Relaxed structures: Pm-3m KMgF3(100) on R-3m Sr3V2O8(0001)

5 cells of KMgF3(100) on 3 of Sr3V2O8(0001), with [011] along [1-210]; the film is strained by +3.8% and −0.1% in the plane and −0.8% along its normal. The learned potential PET-MAD placed the film on the substrate, for up to three pairs of terminations. DFT then relaxed up to 6 Å on each side of the interface, with the rest of the substrate held and the rest of the film rigid, and the same atoms of each slab alone.

The interface (75 F, 25 K, 25 Mg, 72 O, 27 Sr and 18 V atoms), relaxed in r2SCAN+rVV10:
242
Lattice="5.5787 0 0 -2.7894 14.4939 0 0 0 51.2" pbc="T T F"
Sr 5.482 0.011 6.517
Sr 2.693 4.842 6.517
Sr -0.097 9.674 6.517
O 2.416 0.122 6.759
O -0.373 4.954 6.759
O 2.416 9.785 6.759
O 4.235 2.178 6.947
O 1.446 7.01 6.947
O -1.344 11.841 6.947
O 1.511 2.726 7.147
O -1.278 7.558 7.147
O 1.511 12.389 7.147
V 2.739 1.606 7.53
V -0.05 6.438 7.53
V 2.739 11.269 7.53
O 2.981 4.674 8.797
O 0.192 9.505 8.797
O -2.598 14.337 8.797
Sr -0.165 3.414 8.935
Sr 2.624 8.245 8.935
Sr -0.165 13.076 8.935
O 2.885 1.289 9.203
O 0.095 6.12 9.203
O 2.885 10.952 9.203
V 5.573 0.002 10.475
V 2.784 4.833 10.475
V -0.006 9.664 10.475
O -0.07 1.635 10.97
O 1.397 3.991 11.007
O 2.719 6.466 10.97
O -1.392 8.823 11.007
O -0.07 11.297 10.97
O 1.397 13.654 11.007
O 4.156 4.078 11.142
O 1.367 8.909 11.142
O -1.423 13.741 11.142
Sr 2.789 1.61 11.615
Sr 0 6.442 11.615
Sr 2.789 11.273 11.615
Sr 0 3.221 13.035
Sr 2.789 8.052 13.035
Sr 0 12.883 13.035
O 1.395 0.806 13.633
O 4.183 0.806 13.633
O 2.789 3.22 13.633
O 1.394 5.637 13.633
O 4.185 5.637 13.633
O 0 8.051 13.633
O -1.395 10.468 13.633
O 1.395 10.468 13.633
O 2.789 12.883 13.633
V 0 0 14.218
V 2.789 4.831 14.218
V 0 9.663 14.218
O 0 3.221 15.445
O 2.789 8.052 15.445
O 0 12.883 15.445
Sr 2.789 1.61 15.681
Sr 0 6.442 15.681
Sr 2.789 11.273 15.681
O 0 0 15.917
O 2.789 4.831 15.917
O 0 9.663 15.917
V 0 3.221 17.144
V 2.789 8.052 17.144
V 0 12.883 17.144
O 2.789 0.001 17.729
O 1.395 2.415 17.729
O 4.183 2.415 17.729
O 0 4.832 17.729
O -1.394 7.247 17.729
O 1.394 7.247 17.729
O 2.789 9.664 17.729
O -1.395 12.078 17.729
O 1.395 12.078 17.729
Sr 0 0 18.327
Sr 2.789 4.831 18.327
Sr 0 9.663 18.327
Sr 2.789 1.61 19.747
Sr 0 6.442 19.747
Sr 2.789 11.273 19.747
O 4.271 4.163 20.148
O 1.581 8.929 20.23
O 1.348 13.599 20.218
O 2.728 6.405 20.328
O -0.105 1.65 20.415
O -1.24 8.695 20.362
O -0.06 11.231 20.38
O -1.372 13.763 20.362
O 1.471 3.967 20.463
V -0.05 3.297 20.889
V 2.863 8.007 20.878
V -0.024 12.862 20.93
O 3.021 11.885 22.064
O 3.028 1.313 22.234
Sr 0.299 9.359 22.305
Sr 2.502 14.4 22.303
O -0.205 6.744 22.386
O -0.375 3.581 22.518
Sr 2.894 4.926 22.488
O 2.653 8.006 22.56
O 0.234 12.921 22.612
V 3.115 11.316 23.648
V 2.539 1.456 23.859
O -1.156 10.286 23.945
O 0.87 1.205 24.026
O 1.719 10.437 24.026
V 0.027 6.538 24.077
O 2.827 3.075 24.308
O 1.174 5.361 24.34
Sr -0.365 3.209 24.782
O 4.094 6.018 24.802
O 0.453 8.068 24.782
O -2.334 12.539 24.844
O 3.502 0.411 24.885
Sr 3.085 8.437 24.938
Sr 0.364 12.344 24.983
F -0.66 10.518 26.742
Mg 0.596 8.878 26.839
F 2.129 10.265 26.77
Mg 3.616 0.404 26.918
Mg 3.653 5.917 26.9
Mg -2.185 11.939 26.885
F 5.13 1.845 26.967
F -0.416 4.515 26.991
F 2.1 7.438 26.96
F 1.912 13.222 27.041
F -0.706 13.318 27.025
F 2.326 4.534 27.141
F -0.867 7.604 27.072
F 2.271 1.77 27.199
Mg 1.019 3.172 27.318
K 0.797 0.221 28.925
F 3.645 0.323 28.947
F 3.64 5.996 28.94
K 0.814 6.109 28.93
F 0.7 9.005 28.87
K 3.471 8.97 28.925
F -2.109 11.791 28.887
K 0.68 11.842 28.928
F 0.79 3.181 29.136
K 3.673 3.163 29.059
Mg 3.576 0.26 30.916
Mg 3.579 6.063 30.915
F -0.628 7.524 30.919
F 2.16 7.519 30.878
Mg 0.746 8.966 30.893
F -0.654 10.407 30.911
F 2.134 10.406 30.918
Mg -2.046 11.848 30.9
F -0.634 13.297 30.877
F 2.158 13.291 30.924
F 2.191 1.706 30.965
F 4.981 1.703 30.984
Mg 0.8 3.163 31.015
F -0.598 4.623 30.988
F 2.193 4.62 30.97
K 0.773 0.263 32.901
F 3.563 0.263 32.901
F 0.773 3.161 32.901
K 3.563 3.161 32.901
K 0.773 6.06 32.901
F 3.563 6.06 32.901
F 0.773 8.959 32.901
K 3.563 8.959 32.901
F -2.016 11.858 32.901
K 0.773 11.858 32.901
Mg 3.563 0.263 34.861
F 2.168 1.712 34.861
F 4.957 1.712 34.861
Mg 0.773 3.161 34.861
F -0.621 4.611 34.861
F 2.168 4.611 34.861
Mg 3.563 6.06 34.861
F -0.621 7.509 34.861
F 2.168 7.509 34.861
Mg 0.773 8.959 34.861
F -0.621 10.408 34.861
F 2.168 10.408 34.861
Mg -2.016 11.858 34.861
F -0.621 13.307 34.861
F 2.168 13.307 34.861
K 0.773 0.263 36.82
F 3.563 0.263 36.82
F 0.773 3.161 36.82
K 3.563 3.161 36.82
K 0.773 6.06 36.82
F 3.563 6.06 36.82
F 0.773 8.959 36.82
K 3.563 8.959 36.82
F -2.016 11.858 36.82
K 0.773 11.858 36.82
Mg 3.563 0.263 38.78
F 2.168 1.712 38.78
F 4.957 1.712 38.78
Mg 0.773 3.161 38.78
F -0.621 4.611 38.78
F 2.168 4.611 38.78
Mg 3.563 6.06 38.78
F -0.621 7.509 38.78
F 2.168 7.509 38.78
Mg 0.773 8.959 38.78
F -0.621 10.408 38.78
F 2.168 10.408 38.78
Mg -2.016 11.858 38.78
F -0.621 13.307 38.78
F 2.168 13.307 38.78
K 0.771 0.261 40.731
F 3.562 0.264 40.748
F 0.772 3.163 40.748
K 3.561 3.159 40.731
K 0.771 6.058 40.731
F 3.562 6.061 40.748
F 0.772 8.96 40.748
K 3.561 8.957 40.731
F -2.017 11.859 40.748
K 0.771 11.856 40.731
Mg 3.562 0.263 42.723
F 2.168 1.713 42.704
F 4.959 1.712 42.703
Mg 0.772 3.162 42.723
F -0.621 4.612 42.704
F 2.169 4.611 42.703
Mg 3.562 6.061 42.723
F -0.62 7.51 42.703
F 2.168 7.511 42.704
Mg 0.772 8.96 42.723
F -0.621 10.409 42.704
F 2.169 10.409 42.703
Mg -2.017 11.858 42.723
F -0.62 13.307 42.703
F 2.168 13.308 42.704
K 0.775 0.265 44.585
K 3.564 3.164 44.585
K 0.775 6.062 44.585
K 3.564 8.961 44.585
K 0.775 11.86 44.585
F 3.561 0.265 44.681
F 0.771 3.163 44.681
F 3.561 6.062 44.681
F 0.771 8.961 44.681
F -2.018 11.86 44.681

The strained slab of Pm-3m KMgF3(100) alone (75 F, 25 K and 25 Mg atoms), relaxed in r2SCAN+rVV10:
125
Lattice="5.5787 0 0 -2.7894 14.4939 0 0 0 32" pbc="T T F"
F 2.165 1.714 7.133
F 4.954 1.716 7.135
F -0.624 4.612 7.133
F 2.165 4.615 7.135
F -0.625 7.513 7.135
F 2.166 7.511 7.133
F -0.624 10.41 7.133
F 2.164 10.412 7.135
F -0.625 13.311 7.135
F 2.165 13.309 7.133
Mg 3.562 0.265 7.239
Mg 0.772 3.164 7.239
Mg 3.562 6.063 7.239
Mg 0.772 8.961 7.239
Mg -2.017 11.86 7.239
K 0.772 0.267 9.101
K 3.562 3.165 9.101
K 0.772 6.064 9.101
K 3.562 8.963 9.101
K 0.772 11.862 9.101
F 3.561 0.265 9.162
F 0.771 3.164 9.162
F 3.561 6.062 9.162
F 0.771 8.961 9.162
F -2.018 11.86 9.162
Mg 3.563 0.264 11.126
F 2.167 1.713 11.117
F 4.956 1.714 11.119
Mg 0.773 3.163 11.126
F -0.623 4.611 11.117
F 2.166 4.612 11.119
Mg 3.563 6.062 11.126
F -0.623 7.511 11.119
F 2.166 7.51 11.117
Mg 0.773 8.96 11.126
F -0.623 10.409 11.117
F 2.166 10.41 11.119
Mg -2.016 11.859 11.126
F -0.623 13.309 11.119
F 2.166 13.308 11.117
K 0.773 0.264 13.087
F 3.562 0.264 13.087
F 0.773 3.163 13.087
K 3.562 3.163 13.087
K 0.773 6.062 13.087
F 3.562 6.062 13.087
F 0.773 8.961 13.087
K 3.562 8.961 13.087
F -2.017 11.859 13.087
K 0.773 11.859 13.087
Mg 3.562 0.264 15.047
F 2.167 1.714 15.047
F 4.957 1.714 15.047
Mg 0.773 3.163 15.047
F -0.622 4.612 15.047
F 2.167 4.612 15.047
Mg 3.562 6.062 15.047
F -0.622 7.511 15.047
F 2.167 7.511 15.047
Mg 0.773 8.961 15.047
F -0.622 10.41 15.047
F 2.167 10.41 15.047
Mg -2.017 11.859 15.047
F -0.622 13.309 15.047
F 2.167 13.309 15.047
K 0.773 0.264 17.007
F 3.562 0.264 17.007
F 0.773 3.163 17.007
K 3.562 3.163 17.007
K 0.773 6.062 17.007
F 3.562 6.062 17.007
F 0.773 8.961 17.007
K 3.562 8.961 17.007
F -2.017 11.859 17.007
K 0.773 11.859 17.007
Mg 3.562 0.264 18.966
F 2.167 1.714 18.966
F 4.957 1.714 18.966
Mg 0.773 3.163 18.966
F -0.622 4.612 18.966
F 2.167 4.612 18.966
Mg 3.562 6.062 18.966
F -0.622 7.511 18.966
F 2.167 7.511 18.966
Mg 0.773 8.961 18.966
F -0.622 10.41 18.966
F 2.167 10.41 18.966
Mg -2.017 11.859 18.966
F -0.622 13.309 18.966
F 2.167 13.309 18.966
K 0.771 0.263 20.918
F 3.561 0.266 20.934
F 0.772 3.164 20.934
K 3.56 3.161 20.918
K 0.771 6.06 20.918
F 3.561 6.063 20.934
F 0.772 8.962 20.934
K 3.56 8.959 20.918
F -2.018 11.861 20.934
K 0.771 11.858 20.918
Mg 3.561 0.265 22.909
F 2.168 1.715 22.89
F 4.958 1.714 22.889
Mg 0.771 3.164 22.909
F -0.622 4.614 22.89
F 2.168 4.613 22.889
Mg 3.561 6.063 22.909
F -0.621 7.512 22.889
F 2.168 7.513 22.89
Mg 0.771 8.961 22.909
F -0.622 10.411 22.89
F 2.168 10.411 22.889
Mg -2.018 11.86 22.909
F -0.621 13.309 22.889
F 2.168 13.31 22.89
K 0.774 0.267 24.771
K 3.563 3.165 24.771
K 0.774 6.064 24.771
K 3.563 8.963 24.771
K 0.774 11.862 24.771
F 3.56 0.266 24.867
F 0.771 3.165 24.867
F 3.56 6.064 24.867
F 0.771 8.963 24.867
F -2.019 11.861 24.867

The interface (75 F, 25 K, 25 Mg, 72 O, 27 Sr and 18 V atoms), relaxed in r2SCAN+rVV10:
242
Lattice="5.5787 0 0 -2.7894 14.4939 0 0 0 51.84" pbc="T T F"
Sr 5.482 0.011 6.769
Sr 2.693 4.842 6.769
Sr -0.097 9.674 6.769
O 2.416 0.122 7.01
O -0.373 4.954 7.01
O 2.416 9.785 7.01
O 4.235 2.178 7.198
O 1.446 7.01 7.198
O -1.344 11.841 7.198
O 1.511 2.726 7.398
O -1.278 7.558 7.398
O 1.511 12.389 7.398
V 2.739 1.606 7.781
V -0.05 6.438 7.781
V 2.739 11.269 7.781
O 2.981 4.674 9.048
O 0.192 9.505 9.048
O -2.598 14.337 9.048
Sr -0.165 3.414 9.186
Sr 2.624 8.245 9.186
Sr -0.165 13.076 9.186
O 2.885 1.289 9.454
O 0.095 6.12 9.454
O 2.885 10.952 9.454
V 5.573 0.002 10.727
V 2.784 4.833 10.727
V -0.006 9.664 10.727
O -0.07 1.635 11.221
O 2.719 6.466 11.221
O -0.07 11.297 11.221
O 1.397 3.991 11.259
O -1.392 8.823 11.259
O 1.397 13.654 11.259
O 4.156 4.078 11.393
O 1.367 8.909 11.393
O -1.423 13.741 11.393
Sr 2.789 1.61 11.866
Sr 0 6.442 11.866
Sr 2.789 11.273 11.866
Sr 0 3.221 13.286
Sr 2.789 8.052 13.286
Sr 0 12.883 13.286
O 1.395 0.806 13.884
O 4.183 0.806 13.884
O 2.789 3.22 13.884
O 1.394 5.637 13.884
O 4.185 5.637 13.884
O 0 8.051 13.884
O -1.395 10.468 13.884
O 1.395 10.468 13.884
O 2.789 12.883 13.884
V 0 0 14.469
V 2.789 4.831 14.469
V 0 9.663 14.469
O 0 3.221 15.696
O 2.789 8.052 15.696
O 0 12.883 15.696
Sr 2.789 1.61 15.932
Sr 0 6.442 15.932
Sr 2.789 11.273 15.932
O 0 0 16.168
O 2.789 4.831 16.168
O 0 9.663 16.168
V 0 3.221 17.395
V 2.789 8.052 17.395
V 0 12.883 17.395
O 2.789 0.001 17.98
O 1.395 2.415 17.98
O 4.183 2.415 17.98
O 0 4.832 17.98
O -1.394 7.247 17.98
O 1.394 7.247 17.98
O 2.789 9.664 17.98
O -1.395 12.078 17.98
O 1.395 12.078 17.98
Sr 0 0 18.578
Sr 2.789 4.831 18.578
Sr 0 9.663 18.578
Sr 2.789 1.61 19.998
Sr 0 6.442 19.998
Sr 2.789 11.273 19.998
O -1.467 8.842 20.429
O 4.319 4.059 20.476
O 1.281 13.749 20.517
O 1.528 3.928 20.613
O 1.337 8.8 20.566
O 0.056 11.259 20.613
O -1.492 13.623 20.632
O 0.033 1.597 20.72
O 2.768 6.394 20.654
V 2.767 8.044 21.104
V 0.068 3.242 21.171
V -0.045 12.882 21.162
O -0.085 6.753 22.385
O 3.17 11.309 22.387
O 2.99 1.721 22.5
Sr -0.212 9.526 22.571
Sr 3.057 4.611 22.657
Sr 2.439 14.422 22.746
O -0.08 3.522 22.842
O 2.927 8.255 22.775
O 0.154 12.986 22.842
V 0.189 6.494 24.042
V 2.756 11.2 24.034
V 2.618 1.579 24.171
O 1.213 10.581 24.292
O 1.622 5.666 24.408
O 0.97 1.243 24.506
O 4.422 5.671 24.748
O 0.283 8.004 24.808
O -1.627 10.252 24.844
O 2.837 12.754 24.75
O 3.588 0.384 24.894
O 2.921 3.101 24.9
Sr 3.038 7.871 25.036
Sr 0.043 3.459 25.228
Sr -0.104 12.507 25.177
K 1.896 14.057 27.117
F 0.986 4.715 27.321
K 3.722 5.015 27.341
F 3.742 7.937 27.345
F 1.025 11.026 27.35
F -1.119 13.549 27.34
K 1.752 1.86 27.351
F 4.494 2.311 27.352
K 0.861 8.057 27.449
K -1.715 10.792 27.502
F 0.11 0.725 29.25
F -0.291 6.46 29.242
F 2.48 6.461 29.234
F 2.896 0.617 29.26
Mg 4.207 2.133 29.315
F 2.657 3.521 29.269
Mg 1.152 4.974 29.281
Mg 3.873 7.903 29.316
F -0.291 9.372 29.315
F 2.494 9.369 29.29
Mg 1.184 10.886 29.303
F 2.652 12.329 29.28
Mg -1.38 13.698 29.316
F -0.182 12.213 29.542
F -0.156 3.599 29.562
K 1.306 2.115 31.303
F 4.057 2.062 31.285
K 4.002 5.016 31.3
F 1.265 5.076 31.273
K 1.179 7.915 31.289
F 3.959 7.895 31.269
K -1.571 10.817 31.318
F 1.27 10.784 31.284
K 1.305 13.723 31.29
F -1.518 13.774 31.285
F 2.641 0.671 33.249
F 5.431 0.671 33.249
Mg 4.036 2.12 33.249
F -0.148 3.57 33.249
F 2.641 3.57 33.249
Mg 1.246 5.019 33.249
F -0.148 6.468 33.249
F 2.641 6.468 33.249
Mg 4.036 7.918 33.249
F -0.148 9.367 33.249
F 2.641 9.367 33.249
Mg 1.246 10.817 33.249
F -0.148 12.266 33.249
F 2.641 12.266 33.249
Mg -1.543 13.715 33.249
K 1.246 2.12 35.209
F 4.036 2.12 35.209
F 1.246 5.019 35.209
K 4.036 5.019 35.209
K 1.246 7.918 35.209
F 4.036 7.918 35.209
K -1.543 10.817 35.209
F 1.246 10.817 35.209
F -1.543 13.715 35.209
K 1.246 13.715 35.209
F 2.641 0.671 37.169
F 5.431 0.671 37.169
Mg 4.036 2.12 37.169
F -0.148 3.57 37.169
F 2.641 3.57 37.169
Mg 1.246 5.019 37.169
F -0.148 6.468 37.169
F 2.641 6.468 37.169
Mg 4.036 7.918 37.169
F -0.148 9.367 37.169
F 2.641 9.367 37.169
Mg 1.246 10.817 37.169
F -0.148 12.266 37.169
F 2.641 12.266 37.169
Mg -1.543 13.715 37.169
K 1.246 2.12 39.128
F 4.036 2.12 39.128
F 1.246 5.019 39.128
K 4.036 5.019 39.128
K 1.246 7.918 39.128
F 4.036 7.918 39.128
K -1.543 10.817 39.128
F 1.246 10.817 39.128
F -1.543 13.715 39.128
K 1.246 13.715 39.128
F 2.64 0.672 41.097
F 5.429 0.668 41.098
Mg 4.039 2.121 41.089
F -0.149 3.571 41.097
F 2.639 3.567 41.098
Mg 1.25 5.019 41.089
F -0.15 6.465 41.098
F 2.64 6.47 41.097
Mg 4.039 7.918 41.089
F -0.149 9.368 41.097
F 2.639 9.364 41.098
Mg 1.25 10.817 41.089
F -0.15 12.263 41.098
F 2.64 12.267 41.097
Mg -1.54 13.716 41.089
K 1.245 2.12 43.11
F 4.036 2.121 43.052
F 1.247 5.02 43.052
K 4.035 5.019 43.11
K 1.245 7.918 43.11
F 4.036 7.918 43.052
K -1.544 10.816 43.11
F 1.247 10.817 43.052
F -1.543 13.716 43.052
K 1.245 13.715 43.11
Mg 4.035 2.121 44.978
Mg 1.245 5.02 44.978
Mg 4.035 7.918 44.978
Mg 1.245 10.817 44.978
Mg -1.544 13.716 44.978
F 2.639 0.673 45.082
F 5.426 0.669 45.082
F -0.151 3.572 45.082
F 2.637 3.568 45.082
F -0.152 6.467 45.082
F 2.638 6.47 45.082
F -0.151 9.369 45.082
F 2.637 9.366 45.082
F -0.152 12.264 45.082
F 2.638 12.268 45.082

The strained slab of Pm-3m KMgF3(100) alone (75 F, 25 K and 25 Mg atoms), relaxed in r2SCAN+rVV10:
125
Lattice="5.5787 0 0 -2.7894 14.4939 0 0 0 32" pbc="T T F"
F 4.033 2.124 7.134
F 1.243 5.022 7.134
F 4.033 7.921 7.134
F 1.243 10.82 7.134
F -1.546 13.719 7.134
K 1.245 2.124 7.23
K 4.034 5.023 7.23
K 1.245 7.921 7.23
K -1.544 10.82 7.23
K 1.245 13.719 7.23
F 2.639 0.674 9.114
F 5.428 0.674 9.114
Mg 4.034 2.123 9.087
F -0.151 3.572 9.114
F 2.639 3.572 9.114
Mg 1.244 5.022 9.087
F -0.151 6.471 9.114
F 2.639 6.471 9.114
Mg 4.034 7.921 9.087
F -0.151 9.37 9.114
F 2.639 9.37 9.114
Mg 1.244 10.82 9.087
F -0.151 12.269 9.114
F 2.639 12.269 9.114
Mg -1.545 13.719 9.087
K 1.245 2.124 11.082
F 4.034 2.123 11.067
F 1.244 5.022 11.067
K 4.034 5.023 11.082
K 1.245 7.921 11.082
F 4.034 7.921 11.067
K -1.545 10.82 11.082
F 1.244 10.819 11.067
F -1.545 13.718 11.067
K 1.245 13.719 11.082
F 2.639 0.673 13.035
F 5.429 0.673 13.035
Mg 4.034 2.123 13.035
F -0.15 3.572 13.035
F 2.639 3.572 13.035
Mg 1.245 5.022 13.035
F -0.15 6.471 13.035
F 2.639 6.471 13.035
Mg 4.034 7.92 13.035
F -0.15 9.37 13.035
F 2.639 9.37 13.035
Mg 1.245 10.819 13.035
F -0.15 12.269 13.035
F 2.639 12.269 13.035
Mg -1.545 13.718 13.035
K 1.245 2.123 14.994
F 4.034 2.123 14.994
F 1.245 5.022 14.994
K 4.034 5.022 14.994
K 1.245 7.92 14.994
F 4.034 7.92 14.994
K -1.545 10.819 14.994
F 1.245 10.819 14.994
F -1.545 13.718 14.994
K 1.245 13.718 14.994
F 2.639 0.673 16.954
F 5.429 0.673 16.954
Mg 4.034 2.123 16.954
F -0.15 3.572 16.954
F 2.639 3.572 16.954
Mg 1.245 5.022 16.954
F -0.15 6.471 16.954
F 2.639 6.471 16.954
Mg 4.034 7.92 16.954
F -0.15 9.37 16.954
F 2.639 9.37 16.954
Mg 1.245 10.819 16.954
F -0.15 12.269 16.954
F 2.639 12.269 16.954
Mg -1.545 13.718 16.954
K 1.245 2.123 18.914
F 4.034 2.123 18.914
F 1.245 5.022 18.914
K 4.034 5.022 18.914
K 1.245 7.92 18.914
F 4.034 7.92 18.914
K -1.545 10.819 18.914
F 1.245 10.819 18.914
F -1.545 13.718 18.914
K 1.245 13.718 18.914
F 2.638 0.675 20.882
F 5.427 0.671 20.884
Mg 4.037 2.123 20.875
F -0.151 3.574 20.882
F 2.637 3.569 20.884
Mg 1.248 5.022 20.875
F -0.152 6.468 20.884
F 2.638 6.472 20.882
Mg 4.037 7.921 20.875
F -0.151 9.371 20.882
F 2.637 9.367 20.884
Mg 1.248 10.82 20.875
F -0.152 12.266 20.884
F 2.638 12.27 20.882
Mg -1.542 13.718 20.875
F 4.034 2.123 22.838
F 1.245 5.022 22.838
F 4.034 7.921 22.838
F 1.245 10.82 22.838
F -1.544 13.719 22.838
K 1.244 2.123 22.895
K 4.033 5.021 22.895
K 1.244 7.92 22.895
K -1.546 10.819 22.895
K 1.243 13.718 22.895
Mg 4.033 2.123 24.763
Mg 1.243 5.022 24.763
Mg 4.033 7.921 24.763
Mg 1.243 10.82 24.763
Mg -1.546 13.719 24.763
F 2.637 0.675 24.867
F 5.424 0.672 24.868
F -0.153 3.574 24.867
F 2.635 3.571 24.868
F -0.154 6.469 24.868
F 2.637 6.473 24.867
F -0.153 9.372 24.867
F 2.635 9.368 24.868
F -0.154 12.267 24.868
F 2.637 12.271 24.867
